Relaxed structures: amorphous Sn49In31Ga11Al9 oxide

A learned potential made each cell by melting and quenching, and DFT then relaxed it at 0 K.

A cell of the glass, with its volume free (Al3Ga4In11O63Sn18), relaxed in r2SCAN+rVV10:
99
Lattice="10.7572 0 0 0 10.7572 0 0 0 10.7572" pbc="T T T"
In 8.769 0.905 0.114
Sn 1.203 2.627 0.32
Sn 0.529 8.912 0.251
O 8.846 6.045 0.446
In 5.789 9.791 0.73
O 4.397 0.639 0.837
In 4.426 4.479 1.008
O 1.155 6.66 1.041
O 7.887 2.847 1.116
O 0.192 4.128 1.125
O 9.48 8.614 1.132
O 6.328 5.24 1.389
O 10.249 1.594 1.498
O 7.446 0.236 1.569
O 1.989 1.339 1.571
O 1.337 9.394 2.013
O 4.635 8.737 2.226
Al 6.732 1.688 2.435
O 5.146 2.878 2.392
Sn 3.804 1.304 2.625
In 9.511 3.263 2.713
O 3.376 5.194 2.7
Sn 0.636 0.463 2.782
O 7.287 7.625 2.873
Ga 7.025 5.786 2.964
In 1.373 6.005 3.099
Sn 9.116 8.387 3.111
O 5.575 0.483 3.277
Sn 2.965 9.005 3.253
O 8.556 4.946 3.446
O 9.957 10.124 3.608
O 2.746 2.665 3.746
O 2.423 0.139 3.75
O 7.792 2.246 3.783
O 10.336 7.049 3.846
In 5.975 9.075 3.921
O 0.34 4.331 4.022
Sn 4.132 4.067 4.207
O 10.691 1.732 4.267
O 2.378 7.486 4.318
O 6.038 4.876 4.402
O 7.874 9.327 4.822
O 4.173 9.639 4.864
O 5.368 7.29 5.021
O 4.976 2.448 5.195
Sn 1.333 2.898 5.209
In 9.626 5.465 5.22
In 9.265 0.334 5.373
Sn 6.915 3.004 5.493
O 2.623 4.624 5.485
O 7.862 6.558 5.858
Al 6.166 6.013 5.963
In 4.021 0.666 6.157
O 7.436 1.146 6.232
O 8.705 3.685 6.218
In 3.76 7.954 6.183
O 2.117 1.451 6.468
O 9.87 9.25 6.579
Sn 8.15 8.348 6.656
O 0.068 6.175 6.767
O 0.536 3.647 6.926
O 6.113 4.414 6.851
O 10.177 1.211 7.075
Sn 1.807 5.161 7.404
O 4.123 9.676 7.353
O 5.273 6.741 7.498
O 2.456 7.076 7.554
O 6.752 9.436 7.597
In 0.405 7.972 7.688
O 5.066 1.606 7.837
Sn 9.604 2.999 7.939
O 1.547 9.641 7.854
O 3.339 4.048 8.028
Sn 6.82 0.637 8.067
Sn 1.05 0.741 8.169
O 8.21 7.565 8.537
Sn 5.021 4.846 8.559
O 8.312 1.725 8.949
Ga 3.224 9.518 8.945
Sn 6.199 7.784 9.026
O 2.792 0.61 9.331
O 0.466 2.35 9.268
O 9.234 4.291 9.437
O 1.241 5.394 9.418
O 6.598 5.747 9.435
O 10.416 7.628 9.686
O 4.73 8.817 9.845
O 6.212 0.497 9.924
Sn 4.446 1.705 9.852
O 5.641 3.429 9.997
O 2.25 8.425 10.143
O 10.583 10.58 10.077
O 4.057 5.88 10.224
Ga 2.403 6.584 10.334
Al 8.724 7.663 10.397
Ga 10.535 5.483 10.592
Sn 7.552 4.479 10.679
O 7.155 8.398 10.698
O 3.132 3.101 10.754

A cell of the glass, with its volume free (Al3Ga4In11O61Sn17), relaxed in r2SCAN+rVV10:
96
Lattice="10.6253 0 0 0 10.6253 0 0 0 10.6253" pbc="T T T"
Sn 1.841 2.688 0.043
O 9.25 5.652 0.069
O 3.928 9.825 0.208
In 7.2 1.258 0.376
O 8.466 2.95 0.365
O 7.052 7.711 0.442
O 1.32 9.907 0.454
O 5.263 1.981 0.643
O 1.665 6.555 0.801
O 3.046 4.192 0.864
O 6.178 10.155 1.078
Sn 7.625 5.761 1.186
Al 4.443 0.527 1.337
Sn 4.989 3.854 1.262
In 0.228 7.954 1.254
O 2.718 1.377 1.44
O 0.44 3.684 1.362
O 9.237 9.342 1.451
O 10.474 1.077 1.757
O 5.791 5.512 2.039
Sn 9.358 2.767 2.186
Sn 1.642 5.118 2.228
Sn 7.411 8.886 2.152
O 7.781 1.479 2.485
Sn 1.461 0.366 2.694
O 8.505 4.548 2.723
O 5.423 8.249 2.678
O 8.046 7.048 2.807
O 0.226 6.363 2.93
O 1.295 9.051 2.87
O 4.521 0.492 3.112
Ga 4.816 6.608 3.132
O 4.523 3.43 3.151
O 3.039 6.159 3.235
O 1.741 3.905 3.871
O 7.244 9.798 3.966
O 9.666 2.344 4.111
Sn 9.22 5.898 4.115
Sn 4.959 2.019 4.428
In 5.023 9.441 4.362
Sn 8.156 0.982 4.482
O 1.659 1.088 4.53
In 1.361 7.826 4.524
O 5.164 5.885 4.778
O 9.94 7.57 4.92
O 3.375 8.406 4.943
O 6.877 2.487 4.957
In 3.306 4.853 5.025
O 9.607 10.285 4.954
Sn 0.683 2.774 5.208
O 10.133 4.623 5.459
In 8.322 8.639 5.613
O 4.889 0.433 5.686
O 7.923 6.33 5.821
O 4.217 3.17 5.866
O 2.031 6.316 5.992
O 6.235 8.583 6.121
Ga 6.065 6.585 6.174
O 7.614 0.587 6.641
O 1.076 8.828 6.554
O 10.416 1.813 6.73
O 1.805 3.732 6.687
Sn 10.578 10.511 6.71
Ga 0.705 5.266 6.771
In 3.166 8.035 6.961
In 7.227 2.717 7.126
O 6.563 4.73 7.287
O 4.696 6.682 7.415
Sn 5.775 10.473 7.401
Al 8.409 5.623 7.481
O 9.288 8.982 7.48
In 3.682 2.793 7.811
O 10.178 6.333 7.752
O 3.778 9.863 7.868
O 8.85 3.952 8.065
O 5.621 1.77 8.159
Al 0.212 8.054 8.167
O 7.436 6.703 8.522
O 0.667 10.305 8.621
O 1.975 7.779 8.751
Sn 5.65 5.674 8.918
O 3.969 4.503 8.959
O 6.209 9.325 8.974
O 2.833 1.576 9.287
In 8.126 8.553 9.304
O 1.183 4.337 9.44
Sn 2.527 10.105 9.414
O 8.4 0.15 9.733
In 2.624 5.989 9.737
Sn 9.836 3.93 9.815
O 10.122 8.303 9.839
O 0.095 2.002 9.904
O 4.572 6.948 10.153
Sn 10.203 0.062 10.501
O 6.393 4.564 10.477
Ga 5.345 8.624 10.518

A cell of the glass, with its volume free (Al3Ga4In11O63Sn18), relaxed in r2SCAN+rVV10:
99
Lattice="10.8088 0 0 0 10.8088 0 0 0 10.8088" pbc="T T T"
O 1.431 7.039 0.007
O 8.466 2.824 0.301
In 7.434 6.517 0.31
In 4.242 0.315 0.527
Sn 10.005 10.773 0.489
O 9.373 5.616 0.735
O 5.722 7.872 0.655
Sn 1.831 8.992 0.706
In 4.685 3.737 0.918
Ga 1.78 1.712 1.058
O 8.449 8.193 1.143
O 10.768 1.676 1.303
Sn 9.956 3.67 1.34
Sn 6.964 9.591 1.254
O 3.909 5.674 1.458
O 2.425 0.035 1.567
O 0.061 9.313 1.636
O 8.399 0.114 1.741
O 2.855 2.968 1.801
O 5.567 0.418 2.136
In 7.361 1.869 2.239
O 6.14 3.5 2.293
O 6.628 6.09 2.318
O 2.872 8.009 2.295
Sn 4.86 7.219 2.383
Ga 9.789 8.068 2.54
O 0.508 4.198 2.709
O 8.67 3.47 2.941
O 6.069 8.889 2.948
O 0.244 6.8 3.078
Al 7.274 4.646 3.233
Ga 2.023 3.354 3.526
Al 1.773 7.571 3.656
O 8.57 5.874 3.87
O 8.845 8.847 3.862
O 7.14 0.93 4.124
O 2.35 1.58 4.147
Sn 5.502 10.536 4.186
O 0.91 8.933 4.273
O 3.616 3.673 4.445
Sn 10.408 5.249 4.358
O 5.197 7.021 4.364
In 7.301 7.544 4.39
O 3.63 9.645 4.58
Sn 1.513 10.697 4.55
O 10.535 0.806 4.845
O 6.44 4.314 4.848
O 2.442 6.432 4.805
In 8.692 10.606 4.993
O 0.881 3.848 5.122
In 4.47 5.331 5.129
O 6.718 9.399 5.444
O 4.822 0.651 5.917
In 3.479 2.247 5.961
O 9.153 4.235 6.099
O 10.76 6.327 6.126
In 10.577 2.472 6.2
O 8.422 1.742 6.324
Sn 7.222 3.364 6.419
O 7.88 7.215 6.404
O 2.034 0.101 6.494
Sn 3.722 9.726 6.662
Sn 1.908 6.511 6.788
O 3.671 5.411 7.022
O 8.991 9.883 7.017
O 5.188 2.957 7.299
O 2.38 8.336 7.309
O 1.992 2.617 7.407
Sn 9.032 5.899 7.351
Sn 7.251 8.851 7.383
O 5.162 8.628 7.54
O 7.023 4.975 7.607
O 6.759 0.001 7.938
O 10.526 1.534 8.118
Sn 8.666 0.746 8.163
O 3.825 0.192 8.409
In 1.56 0.444 8.503
In 5.138 5.118 8.518
O 1.283 5.438 8.462
Sn 5.485 1.362 8.581
O 7.388 2.406 8.64
O 9.76 7.185 8.736
O 9.272 4.581 8.968
Sn 1.839 3.578 9.122
O 7.002 7.797 9.164
O 4.189 6.761 9.442
Sn 5.118 8.506 9.579
Al 7.88 3.733 9.713
O 3.5 4.37 9.934
O 8.706 10.629 9.893
O 2.098 1.81 10.043
Sn 10.642 5.939 9.963
O 0.783 10.139 10.116
O 6.48 4.757 10.263
O 5.018 2.031 10.424
O 5.963 10.231 10.413
O 3.485 9.278 10.483
O 0.636 4.157 10.665
Ga 3.025 6.086 10.686

A cell of the glass, with its volume free (Al4Ga4In12O66Sn18), relaxed in r2SCAN+rVV10:
104
Lattice="10.9295 0 0 0 10.9295 0 0 0 10.9295" pbc="T T T"
O 2.707 4.617 0.127
In 9.468 4.683 0.443
O 4.964 8.508 0.421
O 0.386 5.728 0.48
O 1.17 8.949 0.645
O 10.104 2.693 0.714
Sn 3.068 8.402 0.728
O 4.691 2.378 0.955
O 5.454 0.027 1.292
Al 6.319 1.66 1.251
O 7.446 9.159 1.32
O 7.983 0.83 1.501
O 5.52 5.068 1.489
In 3.322 0.949 1.72
In 9.413 10.138 1.821
O 3.155 6.795 1.865
O 9.934 8.109 1.861
In 7.883 7.167 1.981
O 8.32 5.057 2.089
O 1.857 2.475 2.166
In 1.616 5.383 2.156
Al 0.022 2.37 2.275
O 0.134 0.549 2.385
Ga 6.803 4.211 2.575
Ga 5.541 9.457 2.61
O 3.553 9.357 2.681
O 6.57 2.445 2.85
O 5.956 7.626 2.91
O 0.119 4.155 3.073
O 3.284 4.541 3.125
Sn 4.652 6.065 3.07
O 9.552 2.174 3.676
In 7.746 0.926 3.802
O 3.394 1.07 3.829
O 1.397 6.946 3.938
O 8.765 7.045 3.912
In 10.538 8.1 3.954
O 9.229 10.268 3.991
O 6.013 10.656 4.032
Sn 2.633 2.906 4.064
O 6.085 4.976 4.118
O 1.038 9.637 4.307
Sn 10.925 0.411 4.47
Sn 2.759 8.597 4.517
O 0.873 2.178 4.86
Sn 10.156 3.7 4.877
O 3.963 6.837 4.871
Sn 4.612 0.615 5.424
O 4.881 2.646 5.353
O 8.31 4.622 5.402
O 7.615 1.844 5.655
O 2.416 4.053 5.655
O 3.983 9.666 5.67
Sn 6.576 3.635 5.759
Sn 8.414 6.69 5.782
In 1.757 5.97 5.922
O 10.644 5.425 5.978
O 6.605 7.489 6.036
O 9.917 8.075 6.078
Al 5.087 6.584 6.27
O 1.925 7.98 6.385
O 10.728 0.294 6.554
O 5.363 4.926 6.729
O 9.954 3.056 6.788
O 3.246 1.418 6.886
O 5.781 0.278 7.073
In 3.739 3.596 7.225
O 8.183 10.065 7.152
In 5.97 9.159 7.262
O 4.517 7.623 7.539
Sn 10.125 9.471 7.478
Sn 7.618 1.015 7.562
O 8.394 6.142 7.742
Ga 0.061 1.887 7.81
O 6.88 2.908 7.834
O 2.737 5.436 7.834
Sn 10.018 4.815 7.933
Sn 2.781 8.397 8.147
O 1.002 9.409 8.536
O 9.336 1.407 8.69
O 0.62 3.745 8.725
O 3.99 9.943 8.694
Sn 3.335 0.901 8.827
O 1.336 1.203 8.944
O 0.087 6.368 8.854
O 6.66 8.444 9.143
O 4.032 2.756 9.177
Ga 8.097 7.321 9.182
O 9.481 8.582 9.176
Al 7.086 3.77 9.351
O 8.807 4.17 9.445
Sn 1.691 5.355 9.538
O 5.829 4.9 9.65
O 7.102 0.379 9.692
O 2.564 7.35 9.88
In 0.912 10.635 10.326
Sn 8.794 1.451 10.638
In 10.623 7.658 10.724
Sn 6.328 9.737 10.659
O 2.902 0.109 10.827
O 8.595 6.659 10.836
O 9.896 10.719 10.815
O 7.166 2.742 10.866
Sn 4.566 4.058 10.87

A cell of the glass, with its volume free (Al3Ga4In11O63Sn18), relaxed in r2SCAN+rVV10:
99
Lattice="10.7965 0 0 0 10.7965 0 0 0 10.7965" pbc="T T T"
O 5.199 4.568 0.1
Sn 3.902 0.129 0.227
Sn 10.507 9.945 0.22
In 1.839 6.984 0.347
Sn 9.124 5.292 0.492
O 7.047 2.168 0.596
In 0.972 2.615 1.049
O 9.753 3.458 1.112
O 3.706 6.548 1.212
O 2.605 1.211 1.395
O 3.473 9.28 1.384
O 8.989 10.69 1.402
O 7.432 5.37 1.647
Sn 8.591 1.968 1.819
Sn 5.946 3.971 1.791
O 6.484 8.2 1.86
Ga 4.713 7.952 1.966
O 1.532 4.317 2.098
O 9.608 6.576 2.108
O 0.366 9.477 2.228
O 4.107 3.314 2.436
O 1.561 6.838 2.609
Sn 3.235 5.214 2.69
O 10.472 1.647 2.791
Sn 7.796 7.112 2.761
O 5.297 0.675 2.938
O 7.014 2.911 3.032
O 5.286 5.571 3.031
Sn 3.518 1.44 3.144
Sn 2.073 8.744 3.141
In 0.083 5.327 3.369
Sn 9.721 10.397 3.352
O 8.207 0.939 3.729
O 3.928 7.943 3.692
Al 6.517 1.458 3.889
O 9.125 4.052 3.881
O 8.626 8.777 3.88
O 2.594 10.54 3.887
O 0.805 3.681 4.647
Sn 10.091 2.412 4.743
O 3.193 5.082 4.714
O 7.326 6.717 4.786
O 3.047 2.022 4.92
O 10.524 0.413 5.093
In 5.177 5.837 5.091
O 1.58 8.496 5.114
O 10.125 6.146 5.171
O 5.9 9.45 5.476
O 5.974 1.616 5.593
Sn 8.435 4.992 5.566
O 6.437 4.309 5.695
In 3.817 8.778 5.654
In 1.765 0.362 5.792
Sn 7.753 8.581 5.754
Sn 2.369 3.625 5.936
O 8.932 3.048 6.309
O 8.023 10.573 6.27
Al 6.287 0.099 6.414
In 0.734 7.1 6.42
O 4.615 7.12 6.529
Al 5.649 3.063 6.662
O 1.227 2.158 6.816
O 9.537 8.383 6.761
O 3.238 10.267 6.92
O 1.716 5.148 7.065
O 3.965 3.18 7.165
O 8.359 5.457 7.531
O 2.378 7.848 7.737
O 7.186 8.206 7.848
O 0.64 10.531 7.798
In 9.387 10.511 7.777
O 5.933 10.769 8.102
O 6.538 2.794 8.161
Ga 3.838 6.703 8.231
Sn 8.553 3.365 8.317
O 5.059 5.234 8.302
O 10.767 6.63 8.34
Sn 8.967 7.398 8.514
Ga 2.101 9.491 8.452
In 1.16 1.618 8.815
O 10.479 3.4 8.78
O 8.507 1.319 8.92
Sn 0.951 4.939 8.941
Ga 5.957 9.115 9.009
In 4.025 3.713 9.363
O 2.703 0.091 9.475
O 2.689 5.82 9.543
O 4.929 7.703 9.487
O 9.305 9.28 9.501
Sn 6.547 1.28 9.644
In 6.351 5.887 9.763
O 2.009 3.253 9.874
O 7.95 4.34 9.94
O 4.671 1.839 10.165
O 8.154 6.894 10.272
O 1.179 8.766 10.299
O 5.835 10.264 10.548
O 0.21 1.031 10.605
O 0.229 5.621 10.738

A cell of the glass, with its volume free (Al3Ga4In11O63Sn18), relaxed in r2SCAN+rVV10:
99
Lattice="10.6637 0 0 0 10.6637 0 0 0 10.6637" pbc="T T T"
O 7.504 2.136 0.026
O 7.294 4.719 0.118
O 4.808 2.042 0.194
Sn 3.381 3.452 0.248
O 9.877 6.021 0.159
O 3.994 7.704 0.177
O 0.798 9.417 0.503
O 8.712 10.207 0.537
O 6.745 7.313 0.748
O 2.142 2.142 1.106
O 3.346 10.276 1.13
O 10.55 1.129 1.197
O 1.902 6.812 1.199
Al 7.311 3.481 1.376
O 9.657 8.058 1.636
In 5.031 0.71 1.776
Ga 3.925 8.596 1.836
O 3.836 4.346 1.988
Sn 10.615 6.34 2.127
Sn 10.137 9.982 2.129
In 0.345 2.843 2.214
O 8.893 3.175 2.185
O 6.283 2.305 2.469
O 5.508 9.517 2.524
O 1.026 4.718 2.592
O 6.521 4.691 2.721
In 6.997 6.715 2.687
Sn 2.811 5.911 2.884
O 4.595 7.001 2.932
O 1.23 10.331 3.08
O 8.759 0.255 3.249
O 8.994 5.982 3.277
Sn 4.985 3.644 3.546
O 1.272 7.045 3.615
O 4.104 1.565 3.747
O 3.269 8.972 3.728
In 7.985 2.135 3.797
Ga 2.318 0.884 4.004
O 1.218 2.353 4.058
O 7.146 8.263 4.202
O 10.077 8.824 4.237
Sn 5.143 8.739 4.459
O 3.473 4.809 4.555
Sn 1.417 8.823 4.596
Sn 8.437 9.8 4.894
Sn 9.242 5.378 5.148
O 7.078 0.758 5.151
O 6.049 3.107 5.229
O 8.978 3.355 5.174
In 1.744 3.645 5.554
O 7.286 5.601 5.649
O 2.01 10.541 5.563
O 0.484 5.332 5.666
Sn 5.204 1.252 5.828
O 5.292 7.387 5.976
O 4.809 10.024 5.964
O 9.649 0.3 6.175
O 2.059 7.572 6.184
O 3.474 2.281 6.293
O 9.235 7.002 6.415
Al 6.73 4.196 6.551
In 3.69 6.262 6.64
O 7.727 9.177 6.695
In 9.158 2.14 6.939
Sn 7.13 7.295 6.964
O 5.178 4.773 7.093
O 0.6 2.523 7.158
Sn 0.423 7 7.236
In 1.329 0.295 7.435
O 2.45 4.598 7.37
O 0.198 9.069 7.429
O 7.917 3.582 7.744
Ga 9.163 9.799 7.749
O 5.552 1.897 7.892
Sn 4.07 3.351 7.94
O 10.366 5.264 8.211
O 8.412 0.71 8.53
O 7.386 5.984 8.467
O 3.695 6.859 8.646
Sn 1.021 3.801 8.749
O 6.116 8.101 8.68
O 2.793 10.369 8.904
O 2.621 2.519 9.139
O 8.89 8.434 9.105
In 4.283 8.989 9.06
O 1.191 7.325 9.168
O 0.39 0.756 9.291
Sn 8.733 4.825 9.413
Ga 6.134 1.451 9.617
O 4.673 4.379 9.661
O 9.997 3.223 9.833
In 5.755 6.183 9.884
Al 2.572 6.646 10.126
O 5.737 10.375 10.135
O 2.046 4.862 10.198
Sn 9.289 1.271 10.278
Sn 10.364 7.982 10.325
In 7.252 8.997 10.384
Sn 1.883 0.392 10.658
